Relaxed surfaces of V5Si3 (I4/mcm)

Miller indices refer to the conventional cell with roughly a = 9.4 Å, c = 4.8 Å. A slab's termination, or an adsorbate's site, needn't be the most stable one. Unless it was free, the lattice is the bulk crystal's, which may come from another functional.

A (001) slab (24 Si and 40 V atoms), relaxed in r2SCAN:
64
Lattice="9.3506 0 0 0 9.3506 0 0 0 23.9537" pbc="T T F"
Si 0 0 7.291
V 0 4.675 7.384
Si 3.09 1.576 8.429
Si 6.261 7.774 8.429
Si 7.747 3.085 8.511
Si 1.603 6.265 8.511
V 7.284 0.651 8.6
V 0.669 2.12 8.559
V 5.322 2.522 8.649
V 2.436 3.962 8.63
V 6.915 5.389 8.63
V 4.029 6.829 8.649
V 8.681 7.231 8.559
V 2.067 8.699 8.6
V 4.675 0 9.434
Si 4.675 4.675 9.442
V 0 4.675 9.617
Si 0 0 9.655
V 3.998 2.621 10.749
V 5.353 6.729 10.749
V 2.066 0.689 10.786
Si 6.211 1.528 10.813
V 8.642 2.09 10.825
V 6.764 3.991 10.8
V 2.586 5.36 10.8
V 0.709 7.261 10.825
Si 3.14 7.822 10.813
V 7.285 8.662 10.786
Si 1.526 3.123 10.892
Si 7.824 6.227 10.892
V 4.675 0 11.914
Si 4.675 4.675 11.922
Si 0 0 12.032
V 0 4.675 12.04
Si 3.149 1.552 13.062
V 5.384 2.585 13.129
Si 7.815 3.147 13.141
Si 1.536 6.204 13.141
V 3.966 6.765 13.129
Si 6.202 7.798 13.062
V 7.262 0.685 13.153
V 0.677 2.054 13.205
V 2.61 3.987 13.167
V 6.741 5.364 13.167
V 8.673 7.297 13.205
V 2.089 8.666 13.153
V 4.675 0 14.337
Si 4.675 4.675 14.299
Si 0 0 14.512
V 0 4.675 14.519
V 2.239 0.714 15.324
V 8.704 2.154 15.305
V 0.647 7.197 15.305
V 7.111 8.637 15.324
Si 6.279 1.59 15.442
V 4.006 2.556 15.395
V 6.742 4.024 15.354
V 2.609 5.326 15.354
V 5.344 6.795 15.395
Si 3.072 7.761 15.442
Si 1.585 3.099 15.525
Si 7.765 6.252 15.525
V 4.675 0 16.57
Si 4.675 4.675 16.662

A (001) slab with H added as an adsorbate (1 H, 24 Si and 40 V atoms), relaxed in r2SCAN with the first 46 atoms held:
65
Lattice="9.3506 0 0 0 9.3506 0 0 0 23.9537" pbc="T T F"
Si 0 0 6.041
V 0 4.675 6.134
Si 3.09 1.576 7.179
Si 6.261 7.774 7.179
V 0.669 2.12 7.309
Si 7.747 3.085 7.261
Si 1.603 6.265 7.261
V 8.681 7.231 7.309
V 7.284 0.651 7.35
V 5.322 2.522 7.399
V 2.436 3.962 7.38
V 6.915 5.389 7.38
V 4.029 6.829 7.399
V 2.067 8.699 7.35
V 4.675 0 8.184
Si 4.675 4.675 8.192
Si 0 0 8.405
V 0 4.675 8.367
V 2.066 0.689 9.536
V 3.998 2.621 9.499
V 5.353 6.729 9.499
V 7.285 8.662 9.536
Si 6.211 1.528 9.563
V 8.642 2.09 9.575
Si 1.526 3.123 9.642
V 6.764 3.991 9.55
V 2.586 5.36 9.55
Si 7.824 6.227 9.642
V 0.709 7.261 9.575
Si 3.14 7.822 9.563
V 4.675 0 10.664
Si 4.675 4.675 10.672
Si 0 0 10.782
V 0 4.675 10.79
Si 3.149 1.552 11.812
Si 6.202 7.798 11.812
V 7.262 0.685 11.903
V 5.384 2.585 11.879
Si 7.815 3.147 11.891
V 2.61 3.987 11.917
V 6.741 5.364 11.917
Si 1.536 6.204 11.891
V 3.966 6.765 11.879
V 2.089 8.666 11.903
V 0.677 2.054 11.955
V 8.673 7.297 11.955
Si 4.678 4.676 13.051
V 4.682 9.341 13.061
V 9.339 4.686 13.26
Si 0.002 9.344 13.259
V 2.222 0.731 14.101
V 8.7 2.143 14.053
V 6.741 4.023 14.109
V 2.614 5.326 14.103
V 0.648 7.189 14.06
V 7.107 8.633 14.093
Si 6.267 1.59 14.192
V 3.984 2.551 14.179
Si 1.564 3.119 14.247
V 5.348 6.799 14.164
Si 3.07 7.769 14.191
Si 7.762 6.249 14.279
V 4.759 9.278 15.301
H 3.421 1.274 15.436
Si 4.676 4.679 15.416

A (001) slab with H added as an adsorbate (1 H, 24 Si and 40 V atoms), relaxed in r2SCAN with the first 46 atoms held:
65
Lattice="9.3506 0 0 0 9.3506 0 0 0 23.9537" pbc="T T F"
Si 0 0 6.041
V 0 4.675 6.134
Si 3.09 1.576 7.179
Si 6.261 7.774 7.179
V 0.669 2.12 7.309
Si 7.747 3.085 7.261
Si 1.603 6.265 7.261
V 8.681 7.231 7.309
V 7.284 0.651 7.35
V 5.322 2.522 7.399
V 2.436 3.962 7.38
V 6.915 5.389 7.38
V 4.029 6.829 7.399
V 2.067 8.699 7.35
V 4.675 0 8.184
Si 4.675 4.675 8.192
Si 0 0 8.405
V 0 4.675 8.367
V 2.066 0.689 9.536
V 3.998 2.621 9.499
V 5.353 6.729 9.499
V 7.285 8.662 9.536
Si 6.211 1.528 9.563
V 8.642 2.09 9.575
Si 1.526 3.123 9.642
V 6.764 3.991 9.55
V 2.586 5.36 9.55
Si 7.824 6.227 9.642
V 0.709 7.261 9.575
Si 3.14 7.822 9.563
V 4.675 0 10.664
Si 4.675 4.675 10.672
Si 0 0 10.782
V 0 4.675 10.79
Si 3.149 1.552 11.812
Si 6.202 7.798 11.812
V 7.262 0.685 11.903
V 5.384 2.585 11.879
Si 7.815 3.147 11.891
V 2.61 3.987 11.917
V 6.741 5.364 11.917
Si 1.536 6.204 11.891
V 3.966 6.765 11.879
V 2.089 8.666 11.903
V 0.677 2.054 11.955
V 8.673 7.297 11.955
Si 4.667 4.681 13.04
V 4.686 9.326 13.114
Si 0.036 0.029 13.26
V 9.331 4.701 13.266
V 7.157 8.685 14.013
V 8.639 2.156 14.065
V 3.951 2.607 14.132
V 6.732 4.029 14.092
V 2.589 5.312 14.101
V 5.316 6.772 14.124
V 0.612 7.204 14.054
Si 3.045 7.727 14.126
Si 6.212 1.585 14.25
V 2.267 0.707 14.266
Si 1.534 3.106 14.267
Si 7.73 6.273 14.261
V 4.243 0.217 15.357
Si 4.653 4.688 15.403
H 2.636 0.607 16.027

A (001) slab with OH added as an adsorbate (1 H, 1 O, 24 Si and 40 V atoms), relaxed in r2SCAN with the first 46 atoms held:
66
Lattice="9.3506 0 0 0 9.3506 0 0 0 23.9537" pbc="T T F"
Si 0 0 6.041
V 0 4.675 6.134
Si 3.09 1.576 7.179
Si 6.261 7.774 7.179
V 0.669 2.12 7.309
Si 7.747 3.085 7.261
Si 1.603 6.265 7.261
V 8.681 7.231 7.309
V 7.284 0.651 7.35
V 5.322 2.522 7.399
V 2.436 3.962 7.38
V 6.915 5.389 7.38
V 4.029 6.829 7.399
V 2.067 8.699 7.35
V 4.675 0 8.184
Si 4.675 4.675 8.192
Si 0 0 8.405
V 0 4.675 8.367
V 2.066 0.689 9.536
V 3.998 2.621 9.499
V 5.353 6.729 9.499
V 7.285 8.662 9.536
Si 6.211 1.528 9.563
V 8.642 2.09 9.575
Si 1.526 3.123 9.642
V 6.764 3.991 9.55
V 2.586 5.36 9.55
Si 7.824 6.227 9.642
V 0.709 7.261 9.575
Si 3.14 7.822 9.563
V 4.675 0 10.664
Si 4.675 4.675 10.672
Si 0 0 10.782
V 0 4.675 10.79
Si 3.149 1.552 11.812
Si 6.202 7.798 11.812
V 7.262 0.685 11.903
V 5.384 2.585 11.879
Si 7.815 3.147 11.891
V 2.61 3.987 11.917
V 6.741 5.364 11.917
Si 1.536 6.204 11.891
V 3.966 6.765 11.879
V 2.089 8.666 11.903
V 0.677 2.054 11.955
V 8.673 7.297 11.955
V 4.669 0.014 13.062
Si 4.672 4.676 13.054
Si 9.337 0.002 13.259
V 0.017 4.658 13.251
V 2.214 0.737 14.085
V 8.7 2.159 14.058
V 6.739 4.041 14.109
V 2.61 5.341 14.109
V 0.654 7.212 14.061
Si 6.276 1.614 14.162
V 3.987 2.553 14.161
Si 7.791 6.234 14.183
V 5.354 6.791 14.209
Si 3.067 7.784 14.174
V 7.127 8.646 14.17
Si 1.58 3.115 14.291
V 4.632 0.079 15.291
Si 4.666 4.663 15.422
O 5.95 8.049 15.816
H 6.331 7.599 16.575

A (001) slab with OH added as an adsorbate (1 H, 1 O, 24 Si and 40 V atoms), relaxed in r2SCAN with the first 46 atoms held:
66
Lattice="9.3506 0 0 0 9.3506 0 0 0 23.9537" pbc="T T F"
Si 0 0 6.041
V 0 4.675 6.134
Si 3.09 1.576 7.179
Si 6.261 7.774 7.179
V 0.669 2.12 7.309
Si 7.747 3.085 7.261
Si 1.603 6.265 7.261
V 8.681 7.231 7.309
V 7.284 0.651 7.35
V 5.322 2.522 7.399
V 2.436 3.962 7.38
V 6.915 5.389 7.38
V 4.029 6.829 7.399
V 2.067 8.699 7.35
V 4.675 0 8.184
Si 4.675 4.675 8.192
Si 0 0 8.405
V 0 4.675 8.367
V 2.066 0.689 9.536
V 3.998 2.621 9.499
V 5.353 6.729 9.499
V 7.285 8.662 9.536
Si 6.211 1.528 9.563
V 8.642 2.09 9.575
Si 1.526 3.123 9.642
V 6.764 3.991 9.55
V 2.586 5.36 9.55
Si 7.824 6.227 9.642
V 0.709 7.261 9.575
Si 3.14 7.822 9.563
V 4.675 0 10.664
Si 4.675 4.675 10.672
Si 0 0 10.782
V 0 4.675 10.79
Si 3.149 1.552 11.812
Si 6.202 7.798 11.812
V 7.262 0.685 11.903
V 5.384 2.585 11.879
Si 7.815 3.147 11.891
V 2.61 3.987 11.917
V 6.741 5.364 11.917
Si 1.536 6.204 11.891
V 3.966 6.765 11.879
V 2.089 8.666 11.903
V 0.677 2.054 11.955
V 8.673 7.297 11.955
Si 4.661 4.668 13.045
V 4.692 9.317 13.07
Si 0.011 0.022 13.256
V 9.328 4.698 13.264
V 7.136 8.686 14.02
V 2.246 0.739 14.132
V 8.654 2.155 14.056
V 6.734 4.042 14.091
V 2.601 5.345 14.1
V 5.315 6.777 14.11
V 0.635 7.22 14.05
Si 6.219 1.594 14.227
V 3.953 2.575 14.182
Si 3.07 7.782 14.202
Si 1.539 3.126 14.285
Si 7.742 6.283 14.259
Si 4.664 4.696 15.405
V 4.287 0.303 15.463
O 3.936 0.484 17.188
H 3.326 0.775 17.865

A (001) slab (24 Si and 40 V atoms), relaxed in HSE06+D4 with the first 46 atoms held:
64
Lattice="9.3506 0 0 0 9.3506 0 0 0 23.9537" pbc="T T F"
Si 0 0 6.041
V 0 4.675 6.134
Si 3.09 1.576 7.179
Si 6.261 7.774 7.179
V 0.669 2.12 7.309
Si 7.747 3.085 7.261
Si 1.603 6.265 7.261
V 8.681 7.231 7.309
V 7.284 0.651 7.35
V 5.322 2.522 7.399
V 2.436 3.962 7.38
V 6.915 5.389 7.38
V 4.029 6.829 7.399
V 2.067 8.699 7.35
V 4.675 0 8.184
Si 4.675 4.675 8.192
Si 0 0 8.405
V 0 4.675 8.367
V 2.066 0.689 9.536
V 3.998 2.621 9.499
V 5.353 6.729 9.499
V 7.285 8.662 9.536
Si 6.211 1.528 9.563
V 8.642 2.09 9.575
Si 1.526 3.123 9.642
V 6.764 3.991 9.55
V 2.586 5.36 9.55
Si 7.824 6.227 9.642
V 0.709 7.261 9.575
Si 3.14 7.822 9.563
V 4.675 0 10.664
Si 4.675 4.675 10.672
Si 0 0 10.782
V 0 4.675 10.79
Si 3.149 1.552 11.812
Si 6.202 7.798 11.812
V 7.262 0.685 11.903
V 5.384 2.585 11.879
Si 7.815 3.147 11.891
V 2.61 3.987 11.917
V 6.741 5.364 11.917
Si 1.536 6.204 11.891
V 3.966 6.765 11.879
V 2.089 8.666 11.903
V 0.677 2.054 11.955
V 8.673 7.297 11.955
Si 4.675 4.675 13.005
V 4.675 0 13.069
V 0 4.675 13.219
Si 0 0 13.253
V 2.257 0.718 14.028
V 8.74 2.16 14.002
V 0.61 7.19 14.002
V 7.093 8.632 14.028
Si 6.29 1.592 14.135
V 4.012 2.55 14.079
V 6.726 4.03 14.051
V 2.625 5.32 14.051
V 5.339 6.801 14.079
Si 3.061 7.759 14.135
Si 1.599 3.109 14.203
Si 7.751 6.242 14.203
V 4.675 0 15.284
Si 4.675 4.675 15.346

A (001) slab with H added as an adsorbate (1 H, 24 Si and 40 V atoms), relaxed in HSE06+D4 with the first 46 atoms held:
65
Lattice="9.3506 0 0 0 9.3506 0 0 0 23.9537" pbc="T T F"
Si 0 0 6.041
V 0 4.675 6.134
Si 3.09 1.576 7.179
Si 6.261 7.774 7.179
V 0.669 2.12 7.309
Si 7.747 3.085 7.261
Si 1.603 6.265 7.261
V 8.681 7.231 7.309
V 7.284 0.651 7.35
V 5.322 2.522 7.399
V 2.436 3.962 7.38
V 6.915 5.389 7.38
V 4.029 6.829 7.399
V 2.067 8.699 7.35
V 4.675 0 8.184
Si 4.675 4.675 8.192
Si 0 0 8.405
V 0 4.675 8.367
V 2.066 0.689 9.536
V 3.998 2.621 9.499
V 5.353 6.729 9.499
V 7.285 8.662 9.536
Si 6.211 1.528 9.563
V 8.642 2.09 9.575
Si 1.526 3.123 9.642
V 6.764 3.991 9.55
V 2.586 5.36 9.55
Si 7.824 6.227 9.642
V 0.709 7.261 9.575
Si 3.14 7.822 9.563
V 4.675 0 10.664
Si 4.675 4.675 10.672
Si 0 0 10.782
V 0 4.675 10.79
Si 3.149 1.552 11.812
Si 6.202 7.798 11.812
V 7.262 0.685 11.903
V 5.384 2.585 11.879
Si 7.815 3.147 11.891
V 2.61 3.987 11.917
V 6.741 5.364 11.917
Si 1.536 6.204 11.891
V 3.966 6.765 11.879
V 2.089 8.666 11.903
V 0.677 2.054 11.955
V 8.673 7.297 11.955
Si 4.677 4.676 13.006
V 4.681 9.339 13.04
V 9.342 4.681 13.21
Si 9.347 9.336 13.247
V 2.225 0.722 14.048
V 8.743 2.143 14.001
V 2.629 5.31 14.049
V 0.617 7.179 14.013
Si 6.281 1.601 14.129
V 3.991 2.537 14.124
V 6.724 4.038 14.053
V 5.344 6.808 14.101
Si 3.062 7.763 14.141
V 7.069 8.631 14.064
Si 1.582 3.122 14.184
Si 7.751 6.24 14.213
H 3.453 1.259 15.34
V 4.801 9.266 15.265
Si 4.677 4.673 15.351

A (001) slab with OH added as an adsorbate (1 H, 1 O, 24 Si and 40 V atoms), relaxed in HSE06+D4 with the first 46 atoms held:
66
Lattice="9.3506 0 0 0 9.3506 0 0 0 23.9537" pbc="T T F"
Si 0 0 6.041
V 0 4.675 6.134
Si 3.09 1.576 7.179
Si 6.261 7.774 7.179
V 0.669 2.12 7.309
Si 7.747 3.085 7.261
Si 1.603 6.265 7.261
V 8.681 7.231 7.309
V 7.284 0.651 7.35
V 5.322 2.522 7.399
V 2.436 3.962 7.38
V 6.915 5.389 7.38
V 4.029 6.829 7.399
V 2.067 8.699 7.35
V 4.675 0 8.184
Si 4.675 4.675 8.192
Si 0 0 8.405
V 0 4.675 8.367
V 2.066 0.689 9.536
V 3.998 2.621 9.499
V 5.353 6.729 9.499
V 7.285 8.662 9.536
Si 6.211 1.528 9.563
V 8.642 2.09 9.575
Si 1.526 3.123 9.642
V 6.764 3.991 9.55
V 2.586 5.36 9.55
Si 7.824 6.227 9.642
V 0.709 7.261 9.575
Si 3.14 7.822 9.563
V 4.675 0 10.664
Si 4.675 4.675 10.672
Si 0 0 10.782
V 0 4.675 10.79
Si 3.149 1.552 11.812
Si 6.202 7.798 11.812
V 7.262 0.685 11.903
V 5.384 2.585 11.879
Si 7.815 3.147 11.891
V 2.61 3.987 11.917
V 6.741 5.364 11.917
Si 1.536 6.204 11.891
V 3.966 6.765 11.879
V 2.089 8.666 11.903
V 0.677 2.054 11.955
V 8.673 7.297 11.955
V 4.668 0.021 13.041
Si 4.67 4.67 13.01
Si 9.338 0.008 13.248
V 0.013 4.66 13.206
V 2.232 0.746 14.039
V 8.74 2.171 14.008
V 0.615 7.21 14.009
Si 6.3 1.62 14.11
V 3.997 2.53 14.106
V 6.725 4.056 14.055
V 2.626 5.336 14.055
Si 7.776 6.23 14.127
V 5.343 6.8 14.146
Si 3.057 7.782 14.114
V 7.117 8.649 14.123
Si 1.597 3.128 14.226
V 4.637 0.084 15.244
Si 4.669 4.667 15.356
O 5.935 8.05 15.74
H 6.321 7.589 16.487

A (001) slab with OH added as an adsorbate (1 H, 1 O, 24 Si and 40 V atoms), relaxed in RPBE with the first 34 atoms held:
66
Lattice="9.4542 0 0 0 9.4542 0 0 0 24.0835" pbc="T T F"
Si 0 0 6.039
V 0 4.727 6.144
Si 3.122 1.602 7.205
Si 6.332 7.852 7.205
V 0.673 2.138 7.32
Si 7.833 3.114 7.282
Si 1.621 6.34 7.282
V 8.781 7.316 7.32
V 7.359 0.655 7.368
V 5.387 2.547 7.419
V 2.467 4.016 7.396
V 6.987 5.438 7.396
V 4.067 6.907 7.419
V 2.095 8.799 7.368
V 4.727 0 8.208
Si 4.727 4.727 8.226
Si 0 0 8.434
V 0 4.727 8.396
V 2.09 0.7 9.589
Si 6.276 1.541 9.609
V 8.734 2.115 9.625
V 4.041 2.648 9.556
V 6.84 4.031 9.6
V 2.614 5.423 9.6
V 5.414 6.806 9.556
V 0.721 7.339 9.625
Si 3.178 7.913 9.609
V 7.364 8.755 9.589
Si 1.544 3.159 9.681
Si 7.91 6.296 9.681
V 4.727 0 10.736
Si 4.727 4.727 10.738
Si 0 0 10.845
V 0 4.727 10.848
Si 3.176 1.573 11.902
V 5.446 2.607 11.948
V 7.334 0.697 11.986
V 0.685 2.079 12.033
Si 7.903 3.183 11.971
V 2.634 4.031 11.991
V 6.811 5.42 11.982
Si 1.556 6.272 11.972
V 4.019 6.852 11.975
V 8.775 7.375 12.015
Si 6.292 7.879 11.952
V 2.116 8.759 11.98
V 4.718 0.014 13.163
Si 4.723 4.727 13.153
Si 9.441 0.001 13.352
V 0.015 4.713 13.352
V 2.232 0.74 14.2
V 8.786 2.184 14.167
V 6.818 4.087 14.217
V 2.634 5.402 14.22
V 0.665 7.288 14.166
Si 6.338 1.638 14.27
V 4.028 2.588 14.278
Si 7.868 6.317 14.27
V 5.404 6.859 14.336
Si 3.098 7.871 14.294
V 7.218 8.76 14.295
Si 1.594 3.147 14.395
V 4.685 0.085 15.417
Si 4.717 4.709 15.553
O 6.022 8.15 15.974
H 6.398 7.706 16.75

A (001) slab with OH added as an adsorbate (1 H, 1 O, 24 Si and 40 V atoms), relaxed in RPBE with the first 34 atoms held:
66
Lattice="9.4542 0 0 0 9.4542 0 0 0 24.0835" pbc="T T F"
Si 0 0 6.039
V 0 4.727 6.144
Si 3.122 1.602 7.205
Si 6.332 7.852 7.205
V 0.673 2.138 7.32
Si 7.833 3.114 7.282
Si 1.621 6.34 7.282
V 8.781 7.316 7.32
V 7.359 0.655 7.368
V 5.387 2.547 7.419
V 2.467 4.016 7.396
V 6.987 5.438 7.396
V 4.067 6.907 7.419
V 2.095 8.799 7.368
V 4.727 0 8.208
Si 4.727 4.727 8.226
Si 0 0 8.434
V 0 4.727 8.396
V 2.09 0.7 9.589
Si 6.276 1.541 9.609
V 8.734 2.115 9.625
V 4.041 2.648 9.556
V 6.84 4.031 9.6
V 2.614 5.423 9.6
V 5.414 6.806 9.556
V 0.721 7.339 9.625
Si 3.178 7.913 9.609
V 7.364 8.755 9.589
Si 1.544 3.159 9.681
Si 7.91 6.296 9.681
V 4.727 0 10.736
Si 4.727 4.727 10.738
Si 0 0 10.845
V 0 4.727 10.848
Si 3.169 1.573 11.889
V 5.438 2.617 11.947
V 7.342 0.712 11.956
V 0.682 2.073 12.033
Si 7.901 3.187 11.973
V 2.638 4.028 11.987
V 6.822 5.432 11.977
Si 1.553 6.268 11.965
V 4.019 6.852 11.97
V 8.767 7.366 12.011
Si 6.279 7.916 11.968
V 2.098 8.761 12.007
Si 4.736 4.726 13.135
V 4.693 0.038 13.21
V 0.015 4.705 13.365
Si 9.401 9.428 13.355
V 2.204 0.676 14.128
Si 6.355 1.644 14.19
V 8.821 2.186 14.158
V 4.066 2.621 14.231
V 6.832 4.088 14.209
V 2.644 5.395 14.197
V 0.719 7.276 14.167
Si 7.882 6.328 14.33
V 5.429 6.823 14.26
Si 1.632 3.119 14.366
Si 3.17 7.864 14.392
V 7.198 8.772 14.471
Si 4.739 4.717 15.533
V 5.195 9.195 15.526
O 6.893 9.016 16.528
H 7.037 8.2 17.036

A (001) slab with OH added as an adsorbate (1 H, 1 O, 24 Si and 40 V atoms), relaxed in RPBE with the first 34 atoms held:
66
Lattice="9.4542 0 0 0 9.4542 0 0 0 24.0835" pbc="T T F"
Si 0 0 6.039
V 0 4.727 6.144
Si 3.122 1.602 7.205
Si 6.332 7.852 7.205
V 0.673 2.138 7.32
Si 7.833 3.114 7.282
Si 1.621 6.34 7.282
V 8.781 7.316 7.32
V 7.359 0.655 7.368
V 5.387 2.547 7.419
V 2.467 4.016 7.396
V 6.987 5.438 7.396
V 4.067 6.907 7.419
V 2.095 8.799 7.368
V 4.727 0 8.208
Si 4.727 4.727 8.226
Si 0 0 8.434
V 0 4.727 8.396
V 2.09 0.7 9.589
Si 6.276 1.541 9.609
V 8.734 2.115 9.625
V 4.041 2.648 9.556
V 6.84 4.031 9.6
V 2.614 5.423 9.6
V 5.414 6.806 9.556
V 0.721 7.339 9.625
Si 3.178 7.913 9.609
V 7.364 8.755 9.589
Si 1.544 3.159 9.681
Si 7.91 6.296 9.681
V 4.727 0 10.736
Si 4.727 4.727 10.738
Si 0 0 10.845
V 0 4.727 10.848
Si 3.187 1.557 11.931
Si 6.284 7.878 11.883
V 7.349 0.692 11.997
V 0.681 2.091 12.014
V 5.445 2.609 11.962
Si 7.899 3.188 11.964
V 2.626 4.025 11.985
V 6.811 5.425 11.992
Si 1.548 6.268 11.974
V 4.01 6.837 11.967
V 8.77 7.38 12.026
V 2.117 8.749 11.976
Si 4.708 4.714 13.144
V 4.751 9.412 13.163
Si 0.02 0.021 13.351
V 9.434 4.744 13.365
V 7.221 8.773 14.136
V 8.745 2.18 14.158
V 6.808 4.078 14.2
V 2.624 5.398 14.213
V 5.379 6.846 14.228
V 0.649 7.292 14.158
V 2.274 0.736 14.251
Si 6.288 1.603 14.341
V 4.003 2.597 14.301
Si 3.11 7.862 14.304
Si 1.56 3.149 14.382
Si 7.83 6.346 14.361
Si 4.718 4.743 15.535
V 4.368 0.264 15.597
O 4.048 0.412 17.357
H 3.412 0.706 18.022

A (101) slab with OH added as an adsorbate (1 H, 1 O, 18 Si and 30 V atoms), relaxed in RPBE with the first 24 atoms held:
50
Lattice="7.0965 0 0 0.7988 7.0514 0 0 0 26.6826" pbc="T T F"
V 1.364 4.134 6.401
Si 5.443 0.711 6.595
Si 1.95 1.731 6.552
V 6.127 5.283 6.771
V 4.159 2.883 6.868
Si 3.457 5.248 7.052
V 1.317 6.657 7.081
V 6.809 2.589 7.559
V 3.429 0.304 8.074
V 2.54 3.205 8.722
Si 7.577 4.669 8.701
V 5.116 4.59 8.819
Si 1.216 1.123 8.885
V 6.836 7.016 9.051
Si 4.727 2.115 9.303
V 2.534 5.8 9.592
V 6.932 2.699 10.333
Si 4.75 6.338 10.62
V 2.69 1.433 10.944
Si 0.415 0.35 11.025
V 4.371 3.898 11.041
V 6.946 5.254 11.163
Si 1.884 3.774 11.336
V 5.202 1.159 11.779
V 2.696 5.888 12.402
Si 6.014 3.28 12.837
V 0.942 1.797 13.035
V 3.528 3.157 13.147
V 5.206 5.618 13.24
Si 7.486 6.694 13.155
Si 3.144 0.718 13.553
V 0.958 4.342 13.865
V 5.369 1.246 14.568
Si 3.158 4.932 14.883
V 1.076 0.041 15.125
Si 6.702 5.933 15.299
V 2.761 2.468 15.352
V 5.344 3.853 15.44
Si 0.306 2.364 15.546
V 4.48 6.763 16.046
V 1.079 4.464 16.634
Si 4.438 1.788 17.07
V 6.597 0.362 17.169
V 3.752 4.111 17.298
V 1.789 1.719 17.496
Si 2.537 6.271 17.493
Si 5.936 5.347 17.631
V 6.437 2.971 17.821
O 0.223 1.564 18.871
H 0.23 1.19 19.765

A (101) slab with OH added as an adsorbate (1 H, 1 O, 18 Si and 30 V atoms), relaxed in RPBE with the first 24 atoms held:
50
Lattice="7.0965 0 0 0.7988 7.0514 0 0 0 26.6826" pbc="T T F"
V 1.364 4.134 6.401
Si 5.443 0.711 6.595
Si 1.95 1.731 6.552
V 6.127 5.283 6.771
V 4.159 2.883 6.868
Si 3.457 5.248 7.052
V 1.317 6.657 7.081
V 6.809 2.589 7.559
V 3.429 0.304 8.074
V 2.54 3.205 8.722
Si 7.577 4.669 8.701
V 5.116 4.59 8.819
Si 1.216 1.123 8.885
V 6.836 7.016 9.051
Si 4.727 2.115 9.303
V 2.534 5.8 9.592
V 6.932 2.699 10.333
Si 4.75 6.338 10.62
V 2.69 1.433 10.944
Si 0.415 0.35 11.025
V 4.371 3.898 11.041
V 6.946 5.254 11.163
Si 1.884 3.774 11.336
V 5.202 1.159 11.779
V 2.699 5.893 12.397
Si 6.015 3.281 12.835
V 0.945 1.796 13.031
V 3.527 3.143 13.148
V 5.202 5.618 13.235
Si 7.487 6.693 13.151
Si 3.135 0.712 13.586
V 0.963 4.342 13.868
V 5.369 1.256 14.555
Si 3.181 4.938 14.863
V 1.062 0.019 15.134
Si 6.668 5.933 15.275
V 2.779 2.475 15.399
V 5.353 3.845 15.422
Si 0.306 2.35 15.549
V 4.473 6.763 16.125
V 1.08 4.474 16.555
V 6.573 0.361 17.085
Si 4.513 1.841 17.103
V 3.809 4.188 17.279
V 1.758 1.701 17.519
Si 5.981 5.296 17.592
Si 2.448 6.293 17.573
V 6.629 2.914 17.937
O 0.977 2.587 19.223
H 1.417 3.396 19.537
